Relaxed structures from a DFT study of these cases:
- an O vacancy with added S near the interface of amorphous Al2O3 on amorphous In3GaZn2O8
- an O vacancy near the interface of amorphous Al2O3 on amorphous In3GaZn2O8

They can include metastable forms and reference structures, such as a clean host or a free molecule. Learned potentials proposed many of the starting structures, and made any amorphous part.

A periodic cell (Al52Ga10In30O157SZn20, charge +3, net moment 1 μB), relaxed in r2SCAN:
270
Lattice="11 0 0 0 11 0 0 0 26.1985" pbc="T T T"
O 0.371 10.109 0.201
In 8.271 3.505 0.29
O 7.537 9.442 0.264
In 2.553 3.752 0.615
O 5.573 7.109 0.623
Zn 6.872 0.179 0.821
Zn 3.564 0.357 0.766
O 9.267 5.131 1.042
Ga 5.737 5.224 1.055
In 3.498 7.441 1.1
In 9.408 9.154 1.111
O 5.97 3.163 1.152
O 1.351 7.754 1.189
O 3.859 5.202 1.423
In 0.127 6.046 1.439
Zn 0.089 2.45 1.587
O 9.206 2.34 1.733
O 3.285 9.686 1.722
O 3.3 2.055 1.905
Zn 1.347 9.736 1.946
O 1.042 4 2.289
O 9.423 7.498 2.417
O 5.843 0.103 2.467
O 8.86 10.619 2.546
O 0.858 0.82 2.56
Zn 8.454 5.734 2.706
In 5.324 2.126 2.808
O 6.529 5.6 2.773
O 3.99 7.264 3.164
Ga 2.345 1.555 3.446
Zn 4.12 5.185 3.405
Ga 10.337 0.133 3.524
In 4.323 9.492 3.528
Zn 8.874 2.772 3.557
O 0.57 6.529 3.634
O 0.216 9.458 3.604
O 7.171 1.992 3.934
O 9.441 4.539 4.034
Ga 10.181 7.743 4.118
In 7.275 10.72 4.146
O 4.699 3.531 4.242
Zn 2.338 7.133 4.247
O 3.582 0.413 4.256
In 0.643 4.454 4.337
O 6.16 8.949 4.259
O 10.051 1.545 4.627
In 6.391 6.895 4.551
O 2.648 5.308 4.826
O 1.776 2.583 4.866
O 8.523 7.144 5.022
O 2.976 8.738 5.167
Zn 1.195 9.472 5.307
O 8.868 10.187 5.544
In 6.361 2.887 5.64
O 6.847 4.994 5.704
O 10.844 8.121 5.894
Zn 4.333 0.524 6.02
O 6.394 0.545 6.002
In 3.207 3.84 6.084
In 8.951 5.057 6.064
O 5.17 6.942 6.284
Zn 1.205 1.542 6.446
O 0.092 4.821 6.364
In 9.133 1.054 6.471
O 4.567 2.376 6.644
O 8.2 2.986 6.783
In 8.863 8.444 6.815
O 1.339 10.633 6.782
Zn 0.401 6.585 7.051
In 3.882 8.304 7.061
Zn 5.852 5.479 7.316
O 10.702 1.679 7.602
O 2.13 2.847 7.649
O 4.313 10.361 7.618
O 9.365 6.495 7.654
O 1.787 7.804 7.834
O 7.161 8.834 7.967
In 6.412 10.839 8.02
O 4.198 4.701 8.124
Ga 0.92 9.507 8.143
O 8.329 0.612 8.413
In 3.983 2.587 8.69
O 10.171 9.256 8.784
In 7.798 2.817 8.872
In 0.393 3.046 8.932
O 6.868 4.852 8.938
O 5.932 1.769 8.986
Zn 8.678 5.658 9.248
O 4.334 8.066 9.17
O 9.544 3.918 9.661
Zn 2.374 7.556 9.756
In 6.537 8.173 9.815
O 1.771 9.76 9.776
In 3.885 10.146 9.808
In 4.901 5.228 10.047
O 3.236 1.17 10.062
In 9.306 0.112 10.157
O 1.844 3.648 10.308
Ga 10.187 8.113 10.305
O 6.003 10.186 10.275
O 8.539 7.256 10.404
O 10.808 1.499 10.48
O 0.585 6.96 10.495
Zn 1.407 0.454 10.67
O 8.016 1.771 10.889
O 4.66 3.31 10.861
Zn 6.043 1.801 10.979
O 3.246 6.29 11.018
O 6.051 6.602 11.112
Ga 2.979 2.623 11.511
In 1.445 5.298 11.535
O 9.927 9.545 11.543
In 9.486 2.998 11.743
O 3.648 9.402 11.914
Zn 7.871 6.441 12.125
Zn 5.464 10.284 12.338
O 2.047 1.227 12.352
In 4.5 7.348 12.416
O 10.889 4.349 12.53
O 8.03 4.523 12.534
O 5.311 1.16 12.64
O 2.704 3.993 12.796
O 6.134 8.599 12.838
S 5.281 4.49 13.268
Ga 9.94 8.895 13.311
O 9.986 1.551 13.364
O 8.64 7.579 13.52
In 2.436 9.403 13.605
Ga 0.811 1.355 13.672
O 0.613 8.182 13.702
O 3.284 7.467 14.045
Ga 6.037 1.526 14.25
Al 0.107 4.222 14.261
Al 7.869 4.221 14.256
O 7.578 2.5 14.543
Zn 3.266 4.583 14.471
In 7.139 8.681 14.611
O 1.221 10.816 14.563
O 0.936 2.787 14.799
O 1.284 5.423 14.758
O 9.394 9.91 14.813
O 6.49 10.725 14.773
O 9.518 4.585 14.962
Al 0.828 7.1 15.096
In 9.112 1.089 15.265
O 7.249 5.568 15.32
O 3.126 9.434 15.664
O 3.978 5.786 15.9
O 10.216 7.252 15.879
Al 3.648 7.681 15.894
O 5.625 7.676 15.903
O 5.229 1.617 15.964
Al 8.937 6.011 15.965
O 2.912 3.568 16.307
Al 9.758 8.961 16.327
Al 1.83 10.488 16.265
Al 5.723 5.849 16.359
Al 6.162 0.145 16.483
O 1.929 7.101 16.451
Al 1.179 2.618 16.604
O 8.061 8.434 16.607
O 10.33 2.073 16.734
Al 2.153 5.262 16.672
O 7.88 0.403 16.889
O 2.039 1.112 16.864
O 0.279 9.71 16.943
Al 4.457 2.908 16.961
O 0.533 4.302 17.133
O 5.695 4.184 17.168
O 5.488 9.83 17.395
Al 9.748 3.582 17.503
O 8.853 5.154 17.501
Al 6.501 8.245 17.492
O 8.003 2.897 17.894
O 6.601 6.394 17.941
O 3.934 7.759 17.888
Al 7.22 4.477 18.1
O 2.582 10.228 18.204
Al 7.92 1.253 18.436
O 4.157 2.04 18.445
O 2.477 5.313 18.422
Al 4.093 9.411 18.385
Al 2.506 1.103 18.714
Al 0.82 9.613 18.683
O 1.379 2.556 18.764
Al 2.696 6.975 18.892
O 6.425 0.604 19.15
Al 1.081 4.369 19.112
O 1.309 8 19.196
O 6.803 8.544 19.242
O 10.154 3.491 19.284
O 10.127 9.096 19.277
O 9.315 0.891 19.446
O 0.004 5.742 19.535
O 0.789 0.205 19.568
Al 10.868 1.845 19.583
Al 7.188 6.817 19.697
Al 5.032 1.56 19.948
O 7.47 4.774 19.866
Al 10.641 7.447 19.918
Al 9.389 5.046 20.054
O 8.899 6.828 20.072
O 4.514 9.384 20.162
Al 6.357 9.982 20.32
Al 9.456 10.337 20.298
O 3.335 0.883 20.394
O 3.422 6.788 20.5
O 5.884 2.857 20.928
O 1.84 4.273 20.866
O 5.906 6.41 20.875
O 7.947 10.199 21.1
O 0.433 1.899 21.3
Al 6.085 4.662 21.308
Al 4.788 7.77 21.291
O 5.548 0.385 21.4
Al 0.936 0.185 21.491
Al 3.776 10.503 21.5
Al 2.934 5.487 21.567
O 0.126 7.436 21.65
O 2.071 9.83 21.567
O 9.745 4.666 21.75
O 10.406 10.374 21.757
O 6.134 8.784 21.968
Al 1.39 3.085 22.096
O 4.335 4.574 22.179
Al 6.418 1.723 22.26
Al 1.707 8.178 22.413
Al 0.105 5.736 22.583
O 3.606 8.242 22.598
O 8.112 2.146 22.704
O 1.875 6.312 22.719
Al 7.546 9.493 22.671
O 7.138 4.782 22.817
Al 8.694 3.876 22.933
O 2.78 2.39 22.981
O 0.69 4.063 23.323
O 3.952 10.889 23.32
O 0.993 0.414 23.454
Al 4.123 3.415 23.514
O 8.982 8.848 23.479
Al 10.447 9.967 23.457
O 7.018 10.964 23.648
O 5.564 2.378 23.683
Al 2.632 0.867 23.896
O 0.743 8.788 23.881
O 10.093 5.961 23.99
O 4.99 6.372 24.082
Al 8.335 1.194 24.237
Al 6.546 5.714 24.233
Al 4.12 7.836 24.221
Al 5.365 10.721 24.379
Al 9.276 7.375 24.493
O 9.788 0.265 24.578
O 9.283 3.496 24.572
O 7.562 7.06 24.842
O 5.357 9.023 24.833
Al 10.989 4.028 24.927
O 3.993 3.386 25.292
Al 0.48 0.674 25.353
O 2.793 8.002 25.351
O 2.305 0.737 25.578
Al 5.649 2.558 25.601
O 6.574 4.561 25.576
O 7.434 1.73 25.667
Al 1.008 8.42 25.653
O 5.155 0.725 25.833
O 0.345 2.413 25.824
Al 6.544 8.155 25.834
O 10.239 7.827 25.888
O 1.036 5.003 25.987

A periodic cell (Al52Ga10In30O157SZn20, charge +4), relaxed in r2SCAN:
270
Lattice="11 0 0 0 11 0 0 0 26.1985" pbc="T T T"
O 0.345 10.113 0.228
In 8.21 3.532 0.344
O 7.52 9.449 0.296
O 5.438 7.088 0.381
In 2.494 3.726 0.55
Zn 6.897 0.219 0.813
Zn 3.584 0.353 0.767
O 9.213 5.2 0.934
Ga 5.667 5.243 0.969
O 5.985 3.219 1.117
In 3.454 7.453 1.135
In 9.407 9.184 1.09
O 1.334 7.775 1.214
O 3.801 5.197 1.388
In 0.068 6.087 1.411
Zn -0.001 2.527 1.587
O 9.141 2.288 1.704
O 3.258 9.689 1.738
O 3.259 2.073 1.895
Zn 1.323 9.776 1.965
O 1.009 4.035 2.3
O 5.784 0.159 2.437
O 9.41 7.532 2.395
O 0.8 0.875 2.533
O 6.48 5.688 2.649
Zn 8.402 5.795 2.607
O 8.793 10.602 2.557
In 5.296 2.173 2.753
O 3.991 7.249 3.194
Ga 2.261 1.623 3.438
Zn 3.998 5.147 3.359
Ga 10.269 0.208 3.461
Zn 8.808 2.836 3.489
O 0.164 9.527 3.601
In 4.244 9.542 3.562
O 0.53 6.593 3.656
O 7.131 2.031 3.947
O 9.363 4.608 3.977
Ga 10.138 7.809 4.095
In 7.191 10.759 4.103
O 4.597 3.507 4.209
O 6.094 8.985 4.217
O 3.391 0.399 4.271
In 0.548 4.51 4.312
Zn 2.302 7.163 4.259
In 6.255 6.925 4.443
O 10.045 1.623 4.606
O 2.586 5.33 4.821
O 1.671 2.608 4.913
O 8.428 7.209 4.971
O 2.915 8.757 5.199
Zn 1.146 9.554 5.288
O 8.739 10.296 5.541
In 6.228 2.914 5.608
O 6.72 5.034 5.589
O 6.142 0.564 5.919
O 10.75 8.23 5.895
Zn 4.122 0.553 6.025
In 8.839 5.157 5.983
In 3.064 3.853 6.077
O 10.987 4.89 6.33
O 5.141 7.042 6.276
In 9.038 1.212 6.367
Zn 1.04 1.592 6.509
O 4.415 2.411 6.655
O 8.102 3.117 6.737
In 8.712 8.513 6.716
O 1.317 10.7 6.79
Zn 0.287 6.665 7.008
In 3.817 8.328 7.099
Zn 5.826 5.56 7.236
O 9.271 6.602 7.601
O 1.988 2.896 7.735
O 4.156 10.406 7.708
O 10.542 1.582 7.819
O 1.719 7.846 7.861
In 6.24 10.904 7.939
O 7.104 8.942 8
O 4.138 4.742 8.127
Ga 0.92 9.56 8.137
O 8.079 0.756 8.175
In 3.898 2.674 8.693
In 7.678 2.996 8.831
O 10.163 9.413 8.841
O 6.845 5.047 8.861
O 5.846 1.943 8.996
In 0.367 3.088 9.075
Zn 8.696 5.781 9.23
O 4.299 8.005 9.219
In 9.504 0.402 9.538
O 9.504 3.993 9.636
Zn 2.322 7.573 9.792
O 1.725 9.813 9.813
In 4.867 5.525 9.899
In 6.567 8.313 9.881
In 3.78 10.22 9.901
O 3.519 1.342 10.261
O 5.894 10.306 10.284
O 8.552 7.385 10.437
Ga 10.195 8.247 10.375
O 1.914 3.701 10.491
O 0.528 6.988 10.494
O 10.865 1.531 10.579
O 8.048 1.754 10.689
Zn 6.084 1.534 10.912
O 5.229 3.738 11.149
O 3.179 6.28 11.107
O 6.064 6.697 11.138
Zn 0.837 10.905 11.187
Ga 2.675 2.365 11.53
O 10.273 9.652 11.64
In 1.334 5.423 11.682
In 9.358 2.926 11.757
O 3.616 9.413 11.953
Zn 7.901 6.433 12.14
O 1.875 1.001 12.43
O 10.898 4.118 12.419
Zn 5.411 10.281 12.412
In 4.51 7.343 12.463
O 7.999 4.523 12.571
O 5.425 1.137 12.692
S 5.036 4.117 12.679
O 3.457 3.583 12.888
O 6.111 8.636 12.909
Ga 10.024 8.903 13.36
O 10.017 1.67 13.538
O 8.653 7.653 13.467
O 0.713 8.208 13.649
In 2.493 9.423 13.716
Ga 0.795 1.325 13.879
O 1.287 5.47 14.054
O 3.325 7.466 14.079
Al 0.063 4.157 14.165
Al 7.944 4.207 14.297
Ga 6.084 1.434 14.365
O 7.58 2.503 14.573
Zn 2.964 4.369 14.601
O 1.199 2.91 14.74
In 7.171 8.732 14.655
O 1.242 10.791 14.71
Al 0.924 6.995 14.925
O 9.449 9.878 14.864
O 9.576 4.619 14.972
O 6.609 10.739 14.998
O 7.256 5.537 15.287
In 9.094 1.069 15.351
O 10.338 7.224 15.736
O 3.141 9.355 15.754
O 4.035 5.68 15.861
Al 3.684 7.591 15.92
O 5.656 7.616 15.924
Al 8.909 6.17 15.978
O 5.26 1.574 16.051
Al 5.759 5.774 16.346
O 1.961 6.875 16.306
Al 9.873 8.884 16.327
O 2.99 3.537 16.436
Al 1.882 10.438 16.402
O 10.468 2.161 16.625
O 8.186 8.137 16.574
Al 1.284 2.637 16.669
Al 6.264 0.218 16.828
O 2.075 1.094 16.917
Al 2.376 5.241 16.91
O 8.097 0.281 16.993
O 0.34 9.624 17.029
Al 4.54 2.849 17.066
O 0.686 4.369 17.066
O 5.77 4.121 17.178
Al 9.885 3.689 17.401
O 5.573 9.723 17.437
O 8.938 5.232 17.473
Al 6.56 8.141 17.501
O 8.178 2.934 17.691
O 6.626 6.307 17.939
O 3.901 7.672 17.918
Al 7.325 4.457 18.044
O 2.62 10.188 18.235
Al 8.039 1.359 18.398
Al 4.136 9.34 18.388
O 4.064 2.093 18.55
O 2.59 5.307 18.627
O 6.351 0.944 18.663
Al 2.512 1.082 18.796
O 1.399 2.576 18.784
Al 0.885 9.555 18.778
O 10.2 3.502 19.218
Al 1.141 4.366 19.232
Al 2.838 6.962 19.16
O 6.836 8.418 19.249
O 1.405 7.953 19.316
O 10.202 9.061 19.352
O 9.309 0.918 19.515
O 0.055 5.729 19.546
O 0.805 0.22 19.559
Al 10.876 1.859 19.585
Al 7.225 6.709 19.708
O 7.545 4.668 19.825
Al 5.069 1.488 19.918
Al 9.443 5.018 20.037
Al 10.674 7.408 20.005
O 8.926 6.773 20.082
O 4.52 9.34 20.132
Al 9.449 10.312 20.3
O 3.368 0.771 20.449
Al 6.301 9.639 20.475
O 3.54 6.706 20.751
O 5.915 2.773 20.943
O 6.008 6.275 20.922
O 1.839 4.248 20.97
O 7.952 10.012 21.05
O 5.772 0.303 21.174
O 0.409 1.899 21.302
Al 6.156 4.529 21.295
Al 0.895 0.182 21.494
O 1.934 9.756 21.517
Al 3.672 10.262 21.477
O 9.806 4.637 21.734
Al 2.933 5.405 21.743
O 0.098 7.384 21.731
Al 4.928 7.399 21.819
O 10.338 10.432 21.793
O 6.184 8.684 22.063
Al 6.525 1.582 22.223
Al 1.349 3.044 22.16
O 4.377 4.493 22.261
Al 1.653 8.128 22.443
O 8.174 2.175 22.644
Al 0.123 5.73 22.623
O 3.571 8.424 22.625
Al 7.61 9.502 22.707
O 7.177 4.755 22.816
Al 8.746 3.897 22.925
O 1.911 6.298 22.863
O 2.744 2.329 22.992
O 4.013 10.911 23.221
O 0.99 0.385 23.435
O 0.674 4.043 23.374
Al 4.146 3.256 23.482
Al 10.46 9.999 23.487
O 7.062 0.029 23.558
O 5.095 6.671 23.594
O 9.011 8.858 23.554
O 5.578 2.223 23.652
Al 2.641 0.781 23.853
O 0.74 8.799 23.917
O 10.005 5.845 24.016
Al 6.518 5.769 24.132
Al 8.488 1.417 24.26
Al 4.106 8.016 24.253
Al 5.416 10.85 24.324
Al 9.274 7.336 24.51
O 9.825 0.322 24.619
O 9.28 3.325 24.573
O 7.531 7.083 24.817
O 5.375 9.144 24.832
Al 10.949 4.047 24.956
O 3.996 3.351 25.255
Al 0.511 0.685 25.386
O 2.795 8.023 25.383
O 2.331 0.634 25.542
O 6.452 4.607 25.469
O 7.419 1.766 25.648
Al 5.658 2.56 25.569
Al 1.001 8.431 25.672
O 5.16 0.751 25.845
O 0.459 2.445 25.85
Al 6.535 8.207 25.803
O 10.248 7.794 25.897
O 1.002 5.04 25.991

A periodic cell (Al52Ga10In30O157SZn20, charge +4), relaxed in r2SCAN:
270
Lattice="11 0 0 0 11 0 0 0 26.1985" pbc="T T T"
O 0.348 10.124 0.222
O 7.536 9.461 0.281
In 8.256 3.507 0.367
In 2.522 3.769 0.582
O 5.554 7.126 0.583
Zn 6.894 0.213 0.823
Zn 3.571 0.374 0.774
Ga 5.723 5.249 1.028
O 9.253 5.177 0.982
In 3.5 7.464 1.104
In 9.409 9.173 1.094
O 5.986 3.204 1.166
O 1.364 7.783 1.203
O 3.845 5.218 1.412
In 0.091 6.104 1.4
Zn 0.029 2.542 1.584
O 9.177 2.258 1.736
O 3.28 9.704 1.734
O 3.296 2.084 1.914
Zn 1.343 9.76 1.95
O 1.044 4.044 2.293
O 9.429 7.526 2.416
O 5.822 0.121 2.476
O 0.836 0.868 2.524
Zn 8.441 5.768 2.645
O 8.826 10.566 2.595
In 5.317 2.146 2.788
O 6.516 5.632 2.754
O 4.01 7.276 3.183
Ga 10.316 0.204 3.448
Ga 2.303 1.591 3.427
Zn 4.083 5.181 3.378
Zn 8.855 2.796 3.527
In 4.312 9.525 3.531
O 0.205 9.519 3.614
O 0.565 6.592 3.659
O 7.158 2.006 3.948
O 9.415 4.572 4.007
Ga 10.179 7.808 4.109
In 7.252 10.737 4.133
O 4.654 3.525 4.246
Zn 2.338 7.167 4.234
O 3.466 0.397 4.27
In 0.604 4.512 4.305
O 6.128 8.976 4.302
In 6.343 6.918 4.508
O 10.058 1.562 4.639
O 2.635 5.339 4.83
O 1.721 2.603 4.877
O 8.501 7.183 5.016
O 2.977 8.748 5.198
Zn 1.213 9.55 5.276
In 6.307 2.895 5.622
O 8.751 10.242 5.626
O 6.803 5.007 5.66
O 10.825 8.213 5.918
Zn 4.215 0.519 6.016
O 6.248 0.567 5.961
In 3.142 3.813 6.019
In 8.914 5.105 6.014
O 0.053 4.86 6.339
O 5.214 7 6.34
Zn 1.099 1.582 6.445
In 9.116 1.125 6.456
O 4.485 2.379 6.654
O 8.147 3.028 6.782
In 8.803 8.466 6.778
O 1.416 10.682 6.785
Zn 0.368 6.631 6.992
In 3.869 8.311 7.079
Zn 5.864 5.489 7.284
O 9.342 6.543 7.64
O 10.66 1.61 7.717
O 2.05 2.903 7.703
O 4.272 10.375 7.688
O 1.786 7.82 7.856
In 6.365 10.868 7.936
O 7.174 8.902 8.049
Ga 0.94 9.537 8.1
O 4.186 4.695 8.169
O 8.222 0.687 8.359
In 3.908 2.606 8.662
O 10.196 9.333 8.798
In 7.741 2.869 8.866
O 6.87 4.914 8.918
O 5.854 1.872 9.045
In 0.389 3.034 9.018
Zn 8.693 5.681 9.218
O 4.335 8.037 9.264
O 9.525 3.917 9.668
Zn 2.364 7.533 9.754
O 1.796 9.802 9.762
In 3.882 10.163 9.841
In 6.6 8.272 9.903
In 9.391 0.139 9.955
In 4.912 5.39 9.951
O 3.348 1.276 10.213
Ga 10.175 8.169 10.303
O 5.955 10.287 10.334
O 8.552 7.278 10.414
O 10.847 1.506 10.514
O 1.973 3.675 10.492
O 0.561 6.995 10.482
Zn 1.339 0.348 10.773
O 8.036 1.658 10.836
Zn 6.109 1.406 10.92
O 3.191 6.244 11.106
O 6.07 6.634 11.13
O 5.096 3.638 11.261
O 9.961 9.613 11.514
Ga 2.891 2.485 11.612
In 1.292 5.378 11.584
In 9.376 2.908 11.75
O 3.605 9.439 11.974
Zn 7.907 6.399 12.121
In 4.512 7.453 12.311
O 1.97 1.134 12.431
O 10.911 4.079 12.401
O 7.951 4.487 12.511
Zn 5.392 10.309 12.539
O 5.247 1.186 12.641
S 5.053 4.085 12.798
O 6.154 8.637 12.816
O 3.451 3.737 13.057
Ga 9.912 8.963 13.275
O 9.952 1.559 13.448
O 8.642 7.61 13.464
In 2.389 9.402 13.648
O 0.6 8.251 13.652
Ga 0.754 1.33 13.779
O 1.173 5.576 13.979
O 3.388 7.341 14.01
Al 0.091 4.171 14.144
Al 7.906 4.207 14.232
Zn 3.141 5.352 14.243
Ga 5.999 1.562 14.259
O 7.55 2.511 14.541
In 7.145 8.666 14.616
O 1.206 10.806 14.645
O 1.064 2.858 14.733
O 9.374 9.903 14.816
O 6.428 10.713 14.752
O 9.549 4.623 14.864
Al 0.75 7.032 14.936
In 9.07 1.084 15.321
O 7.24 5.543 15.252
O 3.054 9.311 15.653
O 10.211 7.224 15.796
O 4.048 5.724 15.932
Al 8.926 6.001 15.931
O 5.636 7.649 15.91
O 5.214 1.595 15.97
Al 3.663 7.609 15.951
O 1.919 6.819 16.202
Al 9.78 8.927 16.309
Al 1.831 10.447 16.339
O 2.935 3.518 16.439
Al 5.78 5.805 16.375
Al 6.127 0.116 16.495
Al 1.255 2.639 16.577
O 8.086 8.375 16.586
O 10.38 2.101 16.654
Al 2.302 5.145 16.828
O 7.85 0.36 16.89
O 2.026 1.089 16.887
Al 4.479 2.875 17.006
O 0.582 4.332 16.999
O 0.278 9.649 16.972
O 5.746 4.136 17.176
O 8.857 5.109 17.432
O 5.463 9.772 17.378
Al 9.815 3.581 17.485
Al 6.536 8.219 17.497
O 8.062 2.845 17.875
O 6.624 6.372 17.93
O 3.829 7.715 17.878
Al 7.265 4.409 18.11
O 2.584 10.19 18.182
Al 4.088 9.363 18.414
Al 7.917 1.216 18.453
O 4.176 1.988 18.477
O 2.5 5.302 18.545
Al 2.505 1.091 18.747
Al 0.815 9.591 18.728
O 1.398 2.581 18.782
Al 2.707 6.956 19.038
O 6.421 0.56 19.141
Al 1.098 4.362 19.24
O 1.315 7.976 19.211
O 6.816 8.518 19.236
O 10.189 3.491 19.264
O 10.144 9.085 19.329
O 9.336 0.871 19.428
O 0.002 5.737 19.513
O 0.815 0.214 19.556
Al 10.883 1.838 19.588
Al 7.196 6.785 19.705
O 7.502 4.732 19.858
Al 5.031 1.502 19.994
Al 10.643 7.429 19.978
Al 9.405 5.042 20.069
O 8.898 6.809 20.072
O 4.52 9.321 20.167
Al 6.358 9.937 20.343
Al 9.458 10.334 20.325
O 3.329 0.819 20.419
O 3.433 6.771 20.614
O 5.912 6.361 20.861
O 5.895 2.803 20.957
O 1.833 4.298 20.957
O 7.946 10.207 21.106
O 0.441 1.905 21.299
Al 6.088 4.611 21.328
O 5.545 0.325 21.403
Al 4.833 7.724 21.374
Al 0.943 0.191 21.511
Al 3.757 10.41 21.545
O 2.026 9.8 21.555
Al 2.942 5.487 21.705
O 0.128 7.405 21.688
O 9.78 4.666 21.752
O 10.396 10.413 21.782
O 6.189 8.751 21.972
Al 1.37 3.075 22.151
O 4.359 4.543 22.216
Al 6.458 1.638 22.297
Al 1.679 8.159 22.436
Al 0.139 5.755 22.62
O 3.627 8.355 22.595
O 8.138 2.179 22.66
Al 7.56 9.534 22.702
O 7.154 4.795 22.818
Al 8.709 3.901 22.925
O 1.92 6.331 22.853
O 2.772 2.382 23.003
O 3.955 10.904 23.345
O 0.678 4.065 23.36
O 0.996 0.425 23.458
Al 4.138 3.368 23.522
O 8.988 8.875 23.524
Al 10.449 10.004 23.485
O 7.026 0.048 23.613
O 5.576 2.344 23.697
Al 2.628 0.861 23.917
O 0.737 8.811 23.902
O 10.052 5.891 24.023
O 5.027 6.478 23.965
Al 6.543 5.744 24.216
Al 4.134 7.918 24.22
Al 8.443 1.388 24.266
Al 5.391 10.791 24.389
Al 9.287 7.365 24.502
O 9.805 0.32 24.605
O 9.262 3.374 24.565
O 5.39 9.084 24.829
Al 10.942 4.074 24.944
O 7.571 7.071 24.854
O 4 3.393 25.297
Al 0.478 0.711 25.391
O 2.815 8.057 25.364
O 2.296 0.733 25.599
Al 5.667 2.587 25.605
O 6.544 4.577 25.554
O 7.426 1.761 25.681
Al 1.023 8.446 25.66
O 0.385 2.465 25.84
Al 6.554 8.183 25.824
O 5.16 0.758 25.867
O 10.264 7.812 25.896
O 1.02 5.047 25.986
